Relaxed structures from a DFT study of a Si dangling bond (backed by two O and one Ge) near the interface of SiO2 on Ge(001)

They can include metastable forms and reference structures, such as a clean host or a free molecule. Learned potentials proposed many of the starting structures, and made any amorphous part.

A reaction's end (Ge96H4O71Si30), relaxed in HSE06:
201
Lattice="11.3532 0 0 0 11.3532 0 -0.0758 -0.4005 28.642" pbc="T T T"
O 8.291 7.922 -0.001
Ge 9.603 10.42 0.178
O 0.008 5.719 0.399
O 5.633 11.272 0.411
Ge 7.034 6.972 0.767
Ge 10.285 4.404 0.886
Ge 6.693 1.156 1.096
Ge 2.023 1.879 1.098
Ge 3.684 3.7 1.071
Ge 4.512 10.081 1.057
Ge 1.201 6.754 1.171
H 10.553 9.212 1.198
Ge 8.43 5.487 2.147
Ge 0.067 2.764 2.296
Ge 5.686 8.368 2.297
Ge 8.47 11.307 2.26
Ge 2.866 -0.028 2.375
Ge 5.466 2.75 2.414
Ge 11.308 8.42 2.398
Ge 2.766 5.463 2.459
Ge 9.899 1.367 3.665
Ge 7.034 4.146 3.68
Ge 4.223 6.982 3.714
Ge 9.775 6.967 3.669
Ge 7.106 9.82 3.707
Ge 1.377 9.91 3.721
Ge 4.218 1.29 3.913
Ge 1.331 4.134 3.892
Ge 11.281 -0.059 5.132
Ge 8.467 2.75 5.111
Ge 5.646 5.574 5.133
Ge 2.775 8.415 5.111
Ge 11.233 5.61 5.161
Ge 8.459 8.399 5.154
Ge 5.676 11.195 5.191
Ge 2.77 2.715 5.265
Ge 1.33 1.305 6.617
Ge 7.079 1.309 6.563
Ge 4.229 4.163 6.586
Ge 9.837 4.178 6.573
Ge 1.347 7.01 6.558
Ge 7.034 6.991 6.57
Ge 4.19 9.808 6.567
Ge 9.895 9.824 6.551
Ge 5.64 2.721 7.985
Ge 11.27 2.758 7.978
Ge 2.778 5.577 7.971
Ge 8.438 5.582 8.002
Ge 5.602 8.387 7.973
Ge 11.299 8.422 7.998
Ge 2.764 11.226 7.988
Ge 8.475 11.235 7.976
Ge 4.197 1.293 9.39
Ge 9.877 1.323 9.38
Ge 7.042 4.145 9.415
Ge 1.36 4.151 9.399
Ge 4.195 6.982 9.398
Ge 9.866 6.994 9.419
Ge 1.352 9.836 9.429
Ge 7.02 9.815 9.374
Ge 5.604 -0.139 10.806
Ge 11.28 -0.064 10.815
Ge 2.772 2.702 10.811
Ge 8.461 2.705 10.805
Ge 5.604 5.553 10.812
Ge 11.298 5.565 10.821
Ge 2.792 8.41 10.802
Ge 8.425 8.422 10.818
Ge 7.045 1.265 12.201
Ge 4.207 4.106 12.216
Ge 9.893 4.097 12.221
Ge 1.38 7.008 12.203
Ge 7 6.992 12.234
Ge 9.819 9.901 12.203
Ge 1.352 1.307 12.277
Ge 4.182 9.816 12.257
Ge 11.297 8.513 13.514
Ge 5.641 2.654 13.605
Ge 2.794 5.544 13.588
Ge 8.442 5.524 13.562
Ge 2.742 -0.149 13.697
Ge 8.401 -0.103 13.717
Ge 11.284 2.704 13.722
Ge 5.564 8.385 13.693
Ge 9.923 6.999 14.807
Ge 7.064 4.079 14.988
Ge 4.189 1.282 15.057
Ge 1.339 4.224 15.065
Ge 4.125 6.963 15.1
Ge 1.326 9.779 15.135
Ge 6.966 9.784 15.136
Ge 9.837 1.296 15.176
Ge 0.374 6.184 16.201
Ge 3.04 3.017 16.311
Ge 5.467 5.312 16.319
Ge 8.694 8.467 16.261
Ge 8.769 3.089 16.435
Ge 2.224 7.861 16.355
Ge 5.541 -0.121 16.533
Ge 10.993 10.938 16.532
H 9.845 4.164 16.592
O 9.914 9.585 16.823
O 4.207 4.213 16.899
O 6.685 0.94 17.36
O 6.473 5.703 17.73
O 2.414 2.324 17.826
O 10.863 6.044 17.754
O 8.288 7.645 17.755
H 2.525 8.175 17.818
O 4.608 10.438 17.834
O 8.326 2.745 18.121
O 5.739 8.116 18.11
O 11.241 0.01 18.239
Si 6.95 7.081 18.433
Si 7.038 1.905 18.61
O 1.282 4.515 18.712
Si 5.174 9.382 18.932
O 5.806 2.868 18.968
Si 2.183 3.25 19.125
Si 0.147 5.568 19.156
O 8.942 10.531 19.407
Si 10.544 10.716 19.558
O 3.537 3.858 19.718
O 6.38 10.004 19.782
O 0.809 6.845 19.894
O 4.042 8.839 19.927
O 11.099 9.232 19.857
O 7.311 1.089 19.966
O 7.267 6.982 20.034
Si 5.062 3.678 20.127
O 10.406 4.848 20.078
O 1.518 2.414 20.335
O 5.622 5.155 20.334
Si 7.623 10.891 20.253
O 10.855 0.318 20.821
Si 0.507 8.172 20.766
Si 6.877 5.8 21.082
O 9.57 2.581 21.211
O 8.075 4.736 21.206
Si 9.58 4.194 21.291
Si 3.409 8.377 21.332
O 1.872 8.86 21.297
O 3.378 6.755 21.485
O 5.162 2.991 21.588
O 7.827 10.656 21.828
Si 10.448 1.416 21.926
Si 1.599 2.893 21.885
O 1.661 4.538 21.851
O 11.061 7.694 22.094
Si 2.656 5.682 22.476
O 4.218 9.099 22.53
O 0.37 2.145 22.598
O 6.424 6.229 22.58
O 2.899 2.406 22.69
O 10.295 4.586 22.691
Si 4.251 3.262 22.899
O 9.656 0.664 23.12
Si 8.165 0.062 23.214
O 3.844 4.814 23.162
O 7.172 1.311 23.458
O 1.759 6.587 23.474
O 4.868 0.139 23.595
Si 0.351 7.405 23.558
Si 4.353 9.99 23.874
O 8.319 5.325 24.102
Si 7.043 6.284 24.081
O 5.062 2.715 24.16
Si 9.904 5.133 24.153
Si 5.783 1.28 24.273
O 7.496 7.809 24.27
O 0.589 8.837 24.253
O 10.673 6.522 24.416
O 7.937 10.366 24.418
O 2.895 10.141 24.523
O 5.463 9.336 24.854
Si 7.063 9.153 25.044
Si 1.621 9.522 25.27
O 10.217 4.119 25.378
O 6.153 5.773 25.358
O 6.062 1.062 25.859
O 8.287 2.466 26.103
O 0.859 10.678 26.12
O 2.172 8.375 26.267
Si 9.211 3.712 26.578
O 7.443 8.957 26.601
Si 6.859 2.112 26.798
Si 6.565 5.047 26.768
O 6.022 3.518 26.869
O 8.194 4.959 26.903
Si 8.787 8.158 27.212
Si 0.826 -0.378 27.711
O 9.958 3.29 27.937
Si 2.377 8.449 27.857
O 1.74 0.905 28.056
O 6.023 5.871 28.058
O 3.875 8.913 28.214
O 7.186 1.531 28.255
H 3.97 3.679 28.285
O 10.725 -0.097 28.365
O 1.367 9.605 28.442
O 2.042 7.011 28.468
